Relaxed structures from a DFT study of the Si vacancy at the C core of the basal 30° Shockley partial in SiC (P63mc)

They can include metastable forms and reference structures, such as a clean host or a free molecule. Learned potentials proposed many of the starting structures, and made any amorphous part.

The defect in the dipole's cell (C448Si447, charge -3, net moment 1 μB), relaxed in r2SCAN:
895
Lattice="19.1785 -20.1684 -0.681 18.2296 20.1684 0.7312 0 0 12.3107" pbc="T T T"
C 19.049 -2.833 0.15
Si 20.812 -2.199 0.128
C 15.392 -0.326 0.074
C 17.27 -17.957 0.197
Si 20.852 -17.339 0.206
C 20.895 -5.353 0.239
Si 19.1 -4.728 0.223
C 24.43 -2.8 0.183
Si 15.475 -2.213 0.177
Si 26.207 -2.138 0.196
C 15.553 -15.435 0.287
C 20.891 -15.443 0.258
Si 19.122 -14.812 0.264
C 19.142 -12.914 0.293
C 24.498 -12.92 0.324
Si 15.586 -12.288 0.324
Si 20.93 -12.294 0.296
C 15.592 -10.405 0.322
C 20.932 -10.398 0.305
Si 17.369 -9.771 0.3
Si 22.716 -9.765 0.328
C 12.032 -7.896 0.346
C 17.36 -7.879 0.28
C 22.705 -7.86 0.319
Si 15.578 -7.256 0.291
Si 20.917 -7.245 0.283
C 15.558 -5.373 0.26
Si 13.77 -4.745 0.294
Si 24.472 -4.697 0.278
C 13.731 -2.855 0.252
Si 10.186 -2.257 0.268
C 13.806 -12.906 0.362
C 10.257 -10.396 0.421
C 26.288 -10.399 0.392
Si 12.036 -9.773 0.369
Si 10.249 -7.281 0.405
Si 26.284 -7.213 0.396
C 10.245 -5.422 0.401
C 26.279 -5.297 0.36
Si 28.071 -9.769 0.458
C 28.066 -7.851 0.482
Si 8.474 -4.768 0.487
Si 29.896 -4.698 0.546
C 8.466 -2.915 0.529
C 31.673 -5.348 0.6
C 29.939 -2.8 0.606
C 3.218 -2.848 0.669
Si 5.014 -2.221 0.655
Si 31.755 -2.191 0.693
C 5.077 -0.337 0.768
C 31.879 -0.296 0.84
Si 3.349 0.305 0.789
Si 35.426 0.321 0.843
Si 30.143 0.344 0.912
C 3.433 2.2 0.891
C 30.202 2.242 1.026
Si 7.138 2.737 1.001
Si 33.744 2.844 0.964
C 7.082 4.695 1.021
Si 5.32 5.331 0.981
C 8.889 2.281 1.123
Si 28.481 2.97 1.142
Si 10.683 5.291 1.142
Si 32.02 5.374 1.069
C 10.692 7.223 1.136
Si 7.114 7.854 1.052
C 28.491 4.825 1.162
Si 26.71 5.419 1.238
C 26.709 7.293 1.228
Si 12.468 7.852 1.214
Si 28.488 7.904 1.169
C 12.466 9.759 1.222
Si 24.926 10.399 1.223
C 24.928 12.272 1.216
C 24.998 2.251 1.314
C 12.496 4.689 1.268
C 23.182 4.751 1.32
Si 16.071 5.349 1.33
Si 21.402 5.372 1.341
C 16.052 7.248 1.288
C 21.384 7.262 1.309
Si 17.825 7.876 1.306
Si 23.153 7.896 1.282
C 17.819 9.765 1.294
C 23.149 9.772 1.263
Si 14.248 10.391 1.266
Si 19.597 10.4 1.292
C 14.254 12.294 1.285
C 19.604 12.291 1.299
Si 12.473 12.924 1.252
Si 17.83 12.917 1.309
Si 23.159 12.909 1.267
C 17.853 14.805 1.341
C 23.172 14.778 1.299
Si 16.085 15.44 1.342
Si 21.417 15.434 1.338
Si 25.071 0.352 1.435
C 14.34 2.195 1.42
C 19.707 2.216 1.425
Si 12.506 2.782 1.359
Si 17.913 2.836 1.424
Si 23.222 2.864 1.37
C 17.865 4.727 1.358
C 16.132 17.335 1.404
Si 17.928 17.965 1.422
C 23.342 -0.298 1.524
Si 19.801 0.32 1.529
C 18 19.859 1.502
C 18.057 -0.321 1.566
Si 14.417 0.302 1.577
C 19.932 -17.958 1.729
Si 18.174 -17.33 1.745
C 16.388 -2.844 1.716
C 21.728 -2.822 1.69
Si 18.141 -2.208 1.675
Si 23.498 -2.182 1.686
C 12.624 -0.34 1.659
C 18.216 -15.439 1.798
Si 16.451 -14.806 1.825
Si 21.802 -14.818 1.807
C 21.817 -12.914 1.835
Si 18.254 -12.291 1.835
C 18.26 -10.401 1.839
Si 20.04 -9.769 1.839
C 14.691 -7.88 1.839
C 20.029 -7.871 1.824
Si 18.245 -7.251 1.812
C 12.886 -5.374 1.849
C 18.222 -5.364 1.773
C 23.58 -5.333 1.819
Si 16.433 -4.735 1.78
Si 21.779 -4.718 1.772
C 27.206 -2.72 1.816
Si 12.794 -2.217 1.774
C 16.471 -12.913 1.854
Si 12.924 -12.275 1.91
Si 23.61 -12.296 1.858
C 12.928 -10.4 1.9
C 23.609 -10.393 1.875
Si 14.701 -9.768 1.862
Si 25.395 -9.762 1.92
C 25.387 -7.845 1.924
Si 12.906 -7.257 1.871
Si 23.597 -7.231 1.863
Si 11.097 -4.732 1.913
Si 27.191 -4.655 1.905
C 11.041 -2.809 1.902
Si 9.364 -9.773 1.968
C 9.361 -7.905 1.95
Si 7.588 -7.27 2.013
Si 28.965 -7.224 2.038
C 7.594 -5.409 2.035
C 28.975 -5.315 2.054
Si 5.84 -4.738 2.1
Si 7.656 -2.169 2.117
Si 29.052 -2.159 2.146
Si 32.583 -4.721 2.163
C 5.867 -2.869 2.164
C 32.632 -2.823 2.231
Si 2.356 -2.205 2.221
Si 34.435 -2.2 2.27
C 2.415 -0.313 2.304
Si 0.674 0.318 2.324
Si 6.046 0.273 2.317
Si 27.634 0.549 2.347
C 7.687 -0.399 2.372
C 34.519 -0.305 2.37
Si 32.765 0.329 2.405
Si 4.365 2.814 2.45
C 29.273 -0.293 2.456
C 6.118 2.182 2.483
C 32.845 2.219 2.498
C 4.392 4.719 2.502
Si 9.752 2.757 2.632
Si 31.094 2.861 2.567
C 31.126 4.749 2.614
Si 8.009 5.306 2.574
C 8.008 7.234 2.599
C 27.62 2.367 2.705
C 9.811 4.701 2.683
Si 29.371 5.418 2.692
C 29.377 7.292 2.7
Si 9.794 7.848 2.667
C 9.788 9.763 2.688
Si 25.851 2.917 2.823
C 25.827 4.788 2.796
Si 13.386 5.329 2.806
Si 24.053 5.396 2.843
C 13.375 7.238 2.769
C 24.043 7.278 2.819
Si 15.15 7.866 2.815
Si 20.492 7.884 2.846
Si 25.817 7.903 2.774
C 15.145 9.762 2.81
C 20.486 9.768 2.829
C 25.815 9.772 2.754
Si 11.569 10.394 2.752
Si 16.925 10.395 2.831
Si 22.262 10.403 2.808
C 11.57 12.306 2.777
C 16.933 12.292 2.844
C 22.266 12.285 2.809
Si 15.155 12.917 2.833
Si 20.498 12.918 2.839
C 11.611 2.156 2.91
C 22.357 2.229 2.928
Si 15.231 2.823 2.946
Si 20.574 2.847 2.95
C 15.191 4.716 2.87
C 20.527 4.735 2.892
Si 18.742 5.36 2.89
C 18.721 7.255 2.851
C 15.179 14.81 2.865
C 20.516 14.8 2.871
Si 18.754 15.439 2.89
C 26.053 -0.248 2.989
Si 22.443 0.334 3.043
C 17.038 2.207 2.972
C 18.794 17.33 2.95
C 15.392 -0.331 3.11
C 20.699 -0.312 3.087
Si 17.136 0.311 3.076
C 19.048 -2.834 3.229
Si 15.475 -2.218 3.238
Si 20.809 -2.199 3.207
C 17.27 -17.956 3.274
Si 20.842 -17.333 3.283
C 20.886 -15.438 3.336
Si 19.118 -14.81 3.342
C 15.558 -5.374 3.333
C 20.894 -5.353 3.318
Si 19.1 -4.728 3.301
C 13.731 -2.862 3.303
C 24.447 -2.787 3.26
Si 26.235 -2.118 3.28
Si 11.751 0.271 3.272
C 15.553 -15.434 3.364
C 13.807 -12.905 3.439
C 19.14 -12.912 3.371
C 24.5 -12.919 3.401
Si 15.586 -12.288 3.399
Si 20.929 -12.292 3.373
C 15.592 -10.404 3.396
C 20.932 -10.397 3.383
Si 12.036 -9.772 3.444
Si 17.369 -9.771 3.377
Si 22.715 -9.765 3.406
C 12.032 -7.895 3.422
C 17.36 -7.879 3.356
C 22.704 -7.861 3.398
Si 15.578 -7.257 3.368
Si 20.917 -7.245 3.361
C 26.282 -5.297 3.436
Si 13.771 -4.748 3.364
Si 24.478 -4.69 3.355
C 10.257 -10.394 3.498
C 26.288 -10.397 3.471
Si 28.071 -9.767 3.536
Si 10.25 -7.279 3.47
Si 26.285 -7.212 3.473
C 10.247 -5.418 3.468
C 28.067 -7.85 3.559
Si 8.474 -4.775 3.567
Si 29.894 -4.699 3.629
C 8.473 -2.924 3.632
Si 10.207 -2.294 3.564
C 31.672 -5.348 3.678
C 3.216 -2.844 3.744
C 29.935 -2.802 3.696
Si 5.007 -2.2 3.715
Si 31.75 -2.187 3.777
C 5.033 -0.316 3.831
Si 8.548 0.258 3.814
C 31.859 -0.292 3.936
Si 3.317 0.315 3.86
Si 35.426 0.321 3.921
Si 30.103 0.352 4.007
C 3.419 2.209 3.966
Si 7.044 2.796 4.042
Si 33.743 2.846 4.041
C 8.816 2.155 4.128
C 30.205 2.24 4.11
C 7.084 4.704 4.096
Si 5.307 5.338 4.054
Si 32.021 5.374 4.146
Si 7.115 7.858 4.129
C 10.197 -0.494 4.157
Si 28.475 2.926 4.228
C 28.486 4.8 4.243
Si 10.7 5.318 4.22
C 10.698 7.238 4.224
Si 28.487 7.907 4.246
C 12.507 4.701 4.343
Si 26.712 5.414 4.317
C 26.71 7.291 4.306
Si 12.474 7.859 4.294
C 12.469 9.763 4.3
C 23.149 9.772 4.341
Si 14.249 10.393 4.343
Si 24.926 10.401 4.299
C 24.928 12.276 4.292
Si 12.473 12.924 4.33
Si 23.16 12.914 4.341
C 24.998 2.26 4.388
Si 12.528 2.8 4.424
Si 23.223 2.865 4.445
C 17.865 4.725 4.436
C 23.182 4.752 4.397
Si 16.071 5.347 4.407
Si 21.403 5.373 4.418
C 16.052 7.247 4.365
C 21.384 7.263 4.386
Si 17.825 7.876 4.384
Si 23.153 7.897 4.359
C 17.818 9.766 4.371
Si 19.597 10.4 4.37
C 14.255 12.295 4.363
C 19.603 12.291 4.377
Si 17.83 12.917 4.388
C 17.853 14.805 4.42
C 23.173 14.789 4.371
Si 16.085 15.44 4.42
Si 21.416 15.438 4.413
Si 25.111 0.369 4.496
C 14.362 2.197 4.494
C 19.705 2.215 4.503
Si 17.911 2.834 4.501
C 16.132 17.334 4.482
Si 17.927 17.965 4.5
C 18.04 -0.32 4.643
C 23.362 -0.289 4.584
Si 14.523 0.301 4.644
Si 19.792 0.319 4.607
C 18 19.86 4.582
C 12.839 -0.363 4.721
C 19.93 -17.957 4.809
Si 18.172 -17.33 4.824
Si 21.781 -4.717 4.848
C 16.38 -2.842 4.792
C 21.732 -2.82 4.765
Si 18.135 -2.208 4.752
Si 23.502 -2.174 4.759
C 18.215 -15.438 4.876
Si 16.449 -14.806 4.904
Si 21.796 -14.814 4.885
C 16.47 -12.912 4.932
C 21.817 -12.912 4.912
Si 18.254 -12.29 4.914
Si 23.611 -12.298 4.937
C 18.259 -10.401 4.917
Si 14.706 -9.775 4.94
Si 20.039 -9.769 4.918
C 14.704 -7.894 4.916
C 20.028 -7.871 4.902
Si 12.926 -7.282 4.949
Si 18.243 -7.252 4.89
Si 23.597 -7.231 4.939
C 12.925 -5.419 4.926
C 18.22 -5.364 4.85
C 23.581 -5.334 4.893
Si 16.429 -4.735 4.858
C 27.197 -2.73 4.898
Si 12.86 -2.253 4.853
Si 12.925 -12.274 4.987
C 12.929 -10.399 4.977
C 23.61 -10.394 4.953
Si 9.365 -9.769 5.044
Si 25.395 -9.761 4.999
C 9.364 -7.896 5.026
C 25.387 -7.844 5.002
Si 11.145 -4.829 4.991
Si 27.188 -4.658 4.984
C 11.163 -3.005 4.983
Si 7.587 -7.272 5.09
Si 28.965 -7.225 5.117
C 7.588 -5.409 5.112
C 28.973 -5.318 5.133
Si 5.832 -4.744 5.176
Si 32.585 -4.722 5.24
C 5.844 -2.865 5.241
Si 7.608 -2.225 5.178
Si 29.022 -2.148 5.225
C 32.636 -2.826 5.307
Si 2.359 -2.204 5.299
Si 34.436 -2.2 5.347
C 7.618 -0.342 5.337
C 2.417 -0.311 5.393
C 34.525 -0.305 5.446
Si 0.672 0.318 5.408
Si 5.929 0.3 5.385
C 29.161 -0.262 5.517
Si 32.776 0.331 5.474
Si 4.341 2.827 5.526
C 6.099 2.193 5.552
C 32.849 2.221 5.576
Si 31.098 2.863 5.641
C 4.389 4.724 5.58
Si 9.786 2.737 5.698
C 9.803 4.664 5.726
C 31.127 4.75 5.691
Si 8.007 5.306 5.652
C 8.011 7.229 5.676
Si 9.796 7.853 5.746
C 27.591 2.371 5.778
Si 29.373 5.42 5.761
C 13.378 7.236 5.849
C 29.378 7.293 5.774
C 9.787 9.765 5.768
C 25.816 9.774 5.83
Si 11.569 10.395 5.83
C 10.243 -0.515 5.892
Si 25.837 2.927 5.898
C 25.822 4.795 5.875
Si 13.39 5.327 5.888
Si 24.05 5.399 5.92
C 18.722 7.255 5.928
C 24.042 7.281 5.896
Si 15.152 7.866 5.894
Si 20.493 7.885 5.923
Si 25.818 7.904 5.85
C 15.145 9.762 5.888
C 20.486 9.769 5.907
Si 16.926 10.395 5.909
Si 22.263 10.404 5.884
C 11.57 12.305 5.855
C 16.932 12.292 5.922
C 22.268 12.289 5.885
Si 15.155 12.917 5.911
Si 20.498 12.919 5.916
C 15.179 14.809 5.943
C 20.518 14.802 5.948
C 25.946 -0.285 6.045
C 11.642 2.159 5.958
C 22.36 2.229 6.005
Si 15.233 2.823 6.028
Si 20.576 2.846 6.027
C 15.193 4.716 5.951
C 20.529 4.735 5.969
Si 18.743 5.36 5.967
Si 18.754 15.439 5.968
C 18.795 17.331 6.029
Si 22.454 0.335 6.11
Si 27.589 0.553 6.142
C 17.04 2.208 6.054
C 15.4 -0.329 6.221
C 20.707 -0.312 6.159
Si 11.865 0.265 6.178
Si 17.142 0.312 6.174
C 19.049 -2.833 6.303
C 24.43 -2.799 6.338
Si 15.485 -2.217 6.329
Si 20.812 -2.199 6.282
C 17.269 -17.956 6.354
Si 20.844 -17.336 6.363
C 15.552 -15.435 6.443
C 20.889 -15.441 6.414
Si 19.119 -14.811 6.421
C 19.141 -12.913 6.448
C 17.361 -7.88 6.435
Si 15.58 -7.259 6.446
Si 20.917 -7.245 6.439
C 15.562 -5.377 6.414
C 20.895 -5.353 6.394
Si 13.777 -4.754 6.448
Si 19.1 -4.728 6.377
Si 24.471 -4.696 6.433
C 13.745 -2.866 6.402
Si 26.206 -2.138 6.352
C 13.806 -12.906 6.516
C 24.504 -12.926 6.479
Si 15.586 -12.288 6.479
Si 20.93 -12.293 6.452
C 15.593 -10.405 6.476
C 20.932 -10.398 6.461
C 26.288 -10.4 6.548
Si 12.036 -9.774 6.524
Si 17.369 -9.772 6.456
Si 22.716 -9.765 6.484
C 12.033 -7.897 6.5
C 22.705 -7.86 6.475
C 26.279 -5.297 6.516
Si 10.245 -2.319 6.462
C 10.257 -10.396 6.574
Si 28.07 -9.767 6.615
C 28.065 -7.85 6.638
Si 10.249 -7.285 6.557
Si 26.284 -7.212 6.552
C 10.248 -5.423 6.552
Si 8.476 -4.778 6.635
Si 29.896 -4.698 6.702
C 8.485 -2.91 6.674
C 31.673 -5.348 6.756
C 3.22 -2.844 6.825
C 29.939 -2.8 6.761
Si 5.009 -2.214 6.809
Si 31.755 -2.191 6.848
Si 8.661 0.246 6.762
C 5.071 -0.326 6.928
Si 3.332 0.31 6.95
C 31.879 -0.296 6.995
Si 35.422 0.321 7.001
C 3.426 2.203 7.047
Si 30.143 0.344 7.067
Si 7.058 2.776 7.118
Si 33.743 2.845 7.12
Si 5.312 5.33 7.134
C 8.857 2.12 7.173
C 30.202 2.242 7.182
C 7.094 4.686 7.17
Si 32.019 5.374 7.224
Si 7.117 7.855 7.209
Si 28.48 2.97 7.297
C 28.491 4.825 7.317
Si 10.694 5.291 7.296
C 10.693 7.217 7.294
Si 28.488 7.904 7.323
C 12.501 4.689 7.421
Si 26.71 5.419 7.394
C 16.055 7.248 7.443
C 26.709 7.293 7.383
Si 12.471 7.852 7.371
Si 23.153 7.896 7.437
C 12.465 9.758 7.378
C 17.819 9.766 7.449
C 23.149 9.772 7.418
Si 14.248 10.39 7.421
Si 19.597 10.4 7.447
Si 24.926 10.399 7.377
C 14.254 12.294 7.441
C 24.927 12.274 7.368
Si 12.473 12.924 7.408
Si 23.16 12.914 7.419
C 24.998 2.251 7.469
Si 12.52 2.785 7.509
Si 23.222 2.864 7.525
C 17.867 4.727 7.514
C 23.182 4.75 7.476
Si 16.074 5.349 7.486
Si 21.402 5.372 7.497
C 21.384 7.262 7.464
Si 17.827 7.876 7.461
C 19.603 12.292 7.454
Si 17.83 12.917 7.465
C 17.852 14.805 7.497
C 23.174 14.791 7.451
Si 16.084 15.44 7.498
Si 21.415 15.436 7.492
Si 25.071 0.352 7.591
C 14.348 2.192 7.574
C 19.709 2.216 7.58
Si 17.916 2.837 7.579
C 16.13 17.335 7.56
Si 17.925 17.966 7.578
C 18.062 -0.321 7.72
C 23.341 -0.298 7.679
Si 14.456 0.297 7.735
Si 19.804 0.32 7.684
C 17.994 19.86 7.663
C 21.727 -2.822 7.845
Si 18.144 -2.209 7.831
Si 23.497 -2.182 7.842
C 12.689 -0.356 7.808
C 19.933 -17.959 7.888
Si 18.174 -17.33 7.902
C 18.224 -5.365 7.928
Si 16.435 -4.737 7.936
Si 21.779 -4.718 7.927
C 16.392 -2.845 7.872
Si 12.827 -2.238 7.933
C 18.217 -15.439 7.954
Si 16.451 -14.807 7.981
Si 21.803 -14.822 7.963
C 16.472 -12.914 8.009
C 21.821 -12.917 7.99
Si 18.255 -12.292 7.992
Si 23.613 -12.301 8.016
C 18.26 -10.402 7.995
C 23.61 -10.397 8.03
Si 14.703 -9.772 8.017
Si 20.04 -9.77 7.996
C 14.696 -7.885 7.994
C 20.029 -7.872 7.979
Si 12.913 -7.267 8.027
Si 18.246 -7.252 7.968
Si 23.597 -7.232 8.019
C 12.899 -5.389 8.005
C 23.58 -5.333 7.974
C 27.206 -2.72 7.972
Si 12.925 -12.276 8.066
C 12.928 -10.402 8.055
Si 9.364 -9.777 8.122
Si 25.395 -9.763 8.077
C 9.361 -7.909 8.103
C 25.386 -7.846 8.08
Si 11.114 -4.769 8.071
Si 27.19 -4.654 8.061
C 11.081 -2.865 8.055
Si 7.588 -7.277 8.166
Si 28.965 -7.224 8.194
C 7.596 -5.414 8.184
C 28.975 -5.315 8.21
Si 5.843 -4.745 8.257
Si 32.583 -4.721 8.319
C 5.879 -2.86 8.319
Si 7.677 -2.249 8.268
Si 29.052 -2.159 8.301
C 7.843 -0.367 8.35
C 32.631 -2.824 8.386
Si 2.356 -2.205 8.378
Si 34.434 -2.2 8.426
C 2.417 -0.313 8.464
C 34.517 -0.305 8.528
Si 0.674 0.318 8.482
Si 6.05 0.274 8.464
Si 27.634 0.549 8.502
C 29.273 -0.293 8.612
Si 32.763 0.329 8.562
C 6.136 2.17 8.627
Si 4.362 2.808 8.606
C 32.845 2.219 8.654
Si 31.094 2.861 8.723
C 4.4 4.71 8.657
Si 8.006 5.295 8.738
Si 9.779 2.71 8.812
C 9.797 4.644 8.802
C 31.125 4.749 8.769
Si 29.371 5.417 8.848
C 8.011 7.221 8.753
Si 9.795 7.847 8.822
C 9.787 9.761 8.843
C 27.619 2.367 8.86
C 13.378 7.235 8.923
C 29.377 7.292 8.855
Si 25.817 7.902 8.929
C 25.815 9.771 8.908
Si 11.568 10.392 8.908
C 11.569 12.304 8.932
C 11.622 2.134 9.046
Si 25.851 2.917 8.979
C 15.193 4.716 9.024
C 20.528 4.735 9.048
C 25.827 4.788 8.951
Si 13.389 5.327 8.963
Si 18.743 5.36 9.046
Si 24.053 5.396 8.998
C 18.721 7.255 9.007
C 24.043 7.278 8.974
Si 15.152 7.865 8.97
Si 20.492 7.884 9.001
C 15.145 9.761 8.966
C 20.486 9.768 8.984
Si 16.925 10.395 8.986
Si 22.263 10.403 8.961
C 16.932 12.292 8.999
C 22.267 12.286 8.961
Si 15.154 12.916 8.989
Si 20.498 12.918 8.993
C 15.178 14.809 9.021
C 20.517 14.8 9.025
Si 18.754 15.438 9.046
C 26.053 -0.247 9.144
C 17.042 2.207 9.127
C 22.357 2.229 9.084
Si 15.234 2.823 9.104
Si 20.575 2.847 9.106
C 18.795 17.33 9.105
C 20.699 -0.311 9.243
Si 17.148 0.311 9.234
Si 22.443 0.334 9.199
C 15.412 -0.332 9.27
C 17.271 -17.957 9.431
Si 20.854 -17.339 9.441
C 19.048 -2.833 9.386
C 24.447 -2.787 9.415
Si 15.483 -2.218 9.398
Si 20.809 -2.199 9.363
Si 26.234 -2.118 9.435
Si 11.818 0.242 9.394
C 15.554 -15.435 9.52
C 20.892 -15.444 9.491
Si 19.122 -14.813 9.498
C 19.142 -12.915 9.526
Si 20.931 -12.295 9.53
C 20.932 -10.399 9.538
Si 17.369 -9.772 9.533
C 17.362 -7.88 9.512
Si 15.58 -7.259 9.524
Si 20.917 -7.245 9.517
C 15.562 -5.377 9.49
C 20.894 -5.353 9.473
Si 13.775 -4.753 9.524
Si 19.1 -4.728 9.457
Si 24.477 -4.69 9.51
C 13.742 -2.866 9.466
C 13.807 -12.906 9.594
C 24.503 -12.928 9.558
Si 15.587 -12.289 9.555
C 15.593 -10.406 9.552
C 26.288 -10.402 9.625
Si 12.037 -9.776 9.6
Si 22.716 -9.766 9.561
C 12.036 -7.902 9.578
C 22.704 -7.862 9.553
Si 10.252 -7.293 9.627
Si 26.285 -7.212 9.628
C 10.252 -5.439 9.623
C 26.282 -5.297 9.592
C 10.257 -10.395 9.654
Si 28.071 -9.77 9.692
C 28.066 -7.852 9.714
Si 8.48 -4.802 9.721
Si 10.24 -2.351 9.687
C 31.672 -5.348 9.834
Si 29.894 -4.699 9.784
C 8.49 -2.956 9.771
C 3.221 -2.846 9.895
C 29.935 -2.802 9.851
Si 5.016 -2.214 9.887
Si 31.749 -2.187 9.933
C 5.087 -0.328 9.975
Si 8.63 0.222 10.043
Si 3.349 0.307 10.009
C 31.858 -0.293 10.092
Si 35.427 0.321 10.077
C 3.439 2.2 10.125
C 10.281 -0.552 10.179
Si 30.103 0.352 10.162
Si 7.065 2.769 10.221
Si 33.744 2.845 10.197
Si 5.316 5.326 10.217
C 8.834 2.113 10.282
C 30.204 2.24 10.266
C 7.093 4.683 10.253
Si 32.021 5.374 10.302
Si 7.117 7.851 10.288
Si 28.475 2.926 10.384
C 28.486 4.8 10.398
Si 10.692 5.291 10.376
C 10.695 7.221 10.364
Si 12.47 7.851 10.446
Si 28.487 7.905 10.402
C 24.929 12.274 10.446
C 24.998 2.26 10.544
C 12.505 4.692 10.491
Si 26.712 5.414 10.472
C 16.052 7.247 10.521
C 21.384 7.263 10.542
C 26.709 7.29 10.461
Si 17.825 7.875 10.539
Si 23.153 7.896 10.515
C 12.466 9.758 10.455
C 17.818 9.765 10.527
C 23.149 9.772 10.495
Si 14.248 10.39 10.499
Si 19.597 10.4 10.525
Si 24.927 10.399 10.455
C 14.254 12.294 10.518
C 19.604 12.291 10.532
Si 12.473 12.923 10.485
Si 17.83 12.917 10.543
Si 23.16 12.91 10.495
C 23.173 14.783 10.522
C 14.362 2.198 10.647
Si 12.522 2.791 10.587
Si 23.223 2.865 10.6
C 17.864 4.726 10.592
C 23.182 4.752 10.553
Si 16.07 5.347 10.564
Si 21.403 5.372 10.574
C 17.853 14.805 10.575
Si 16.085 15.439 10.575
Si 21.417 15.436 10.568
C 16.132 17.334 10.637
C 23.362 -0.289 10.74
Si 25.111 0.369 10.652
C 19.705 2.215 10.66
Si 17.911 2.835 10.659
Si 17.928 17.965 10.655
C 18.001 19.859 10.739
C 18.041 -0.319 10.804
Si 14.533 0.304 10.802
Si 19.792 0.32 10.765
C 21.732 -2.82 10.92
Si 18.135 -2.207 10.91
Si 23.502 -2.175 10.914
C 12.859 -0.352 10.873
C 19.937 -17.961 10.963
Si 18.177 -17.332 10.979
C 18.218 -15.44 11.031
Si 21.806 -14.823 11.041
Si 18.243 -7.251 11.046
C 18.22 -5.363 11.007
C 23.581 -5.334 11.048
Si 16.429 -4.734 11.015
Si 21.781 -4.717 11.004
C 16.38 -2.841 10.953
Si 12.847 -2.246 11.012
Si 16.451 -14.807 11.059
C 16.471 -12.913 11.087
C 21.82 -12.917 11.067
Si 12.925 -12.275 11.143
Si 18.255 -12.292 11.069
Si 23.612 -12.3 11.094
C 12.929 -10.401 11.134
C 18.259 -10.402 11.072
C 23.61 -10.395 11.107
Si 14.707 -9.777 11.095
Si 20.039 -9.77 11.073
C 14.706 -7.897 11.072
C 20.028 -7.872 11.057
Si 12.928 -7.285 11.105
Si 23.597 -7.232 11.094
C 12.928 -5.425 11.084
Si 27.188 -4.658 11.139
C 11.161 -3.028 11.134
C 27.197 -2.73 11.053
Si 9.365 -9.772 11.202
Si 25.396 -9.763 11.154
C 9.365 -7.9 11.184
C 25.387 -7.845 11.157
Si 7.588 -7.276 11.248
Si 11.146 -4.84 11.151
Si 28.965 -7.226 11.272
C 7.59 -5.418 11.269
C 28.973 -5.319 11.288
Si 5.828 -4.76 11.336
Si 7.609 -2.265 11.33
C 7.612 -0.48 11.32
Si 32.585 -4.723 11.395
C 5.835 -2.899 11.399
Si 29.022 -2.148 11.38
C 32.637 -2.826 11.462
Si 2.364 -2.207 11.454
Si 34.437 -2.2 11.502
C 2.436 -0.314 11.537
C 34.526 -0.306 11.601
Si 0.685 0.316 11.558
Si 6.026 0.272 11.579
Si 32.776 0.33 11.63
C 29.161 -0.262 11.673
C 6.14 2.168 11.724
C 32.849 2.221 11.731
Si 4.378 2.808 11.693
C 4.398 4.712 11.737
C 10.301 -0.577 11.775
Si 31.098 2.863 11.796
C 31.127 4.75 11.846
Si 8.013 5.29 11.823
C 8.01 7.224 11.831
C 27.591 2.371 11.933
Si 9.764 2.675 11.944
C 9.807 4.66 11.871
Si 29.373 5.42 11.917
C 29.378 7.293 11.929
Si 9.794 7.843 11.897
C 9.788 9.76 11.92
C 25.822 4.795 12.031
Si 13.382 5.322 12.044
C 13.374 7.232 12.002
Si 15.149 7.864 12.048
Si 25.817 7.903 12.006
C 15.144 9.761 12.043
C 25.816 9.773 11.986
Si 11.568 10.392 11.985
Si 22.263 10.403 12.04
C 11.569 12.304 12.01
C 22.268 12.286 12.04
C 11.644 2.164 12.116
Si 25.837 2.927 12.054
C 15.189 4.716 12.107
C 20.528 4.735 12.125
Si 18.743 5.36 12.123
Si 24.05 5.399 12.076
C 18.721 7.255 12.084
C 24.042 7.281 12.052
Si 20.492 7.884 12.079
C 20.486 9.768 12.062
Si 16.925 10.394 12.064
C 16.932 12.291 12.077
Si 15.155 12.916 12.066
Si 20.499 12.918 12.071
C 15.179 14.808 12.098
C 20.519 14.8 12.103
Si 18.756 15.439 12.123
C 25.947 -0.285 12.201
C 17.036 2.208 12.21
C 22.36 2.229 12.16
Si 15.227 2.823 12.185
Si 20.576 2.846 12.183
C 18.798 17.331 12.183
C 20.706 -0.311 12.316
Si 11.804 0.279 12.307
Si 17.136 0.312 12.334
Si 22.454 0.335 12.266
Si 27.589 0.553 12.297
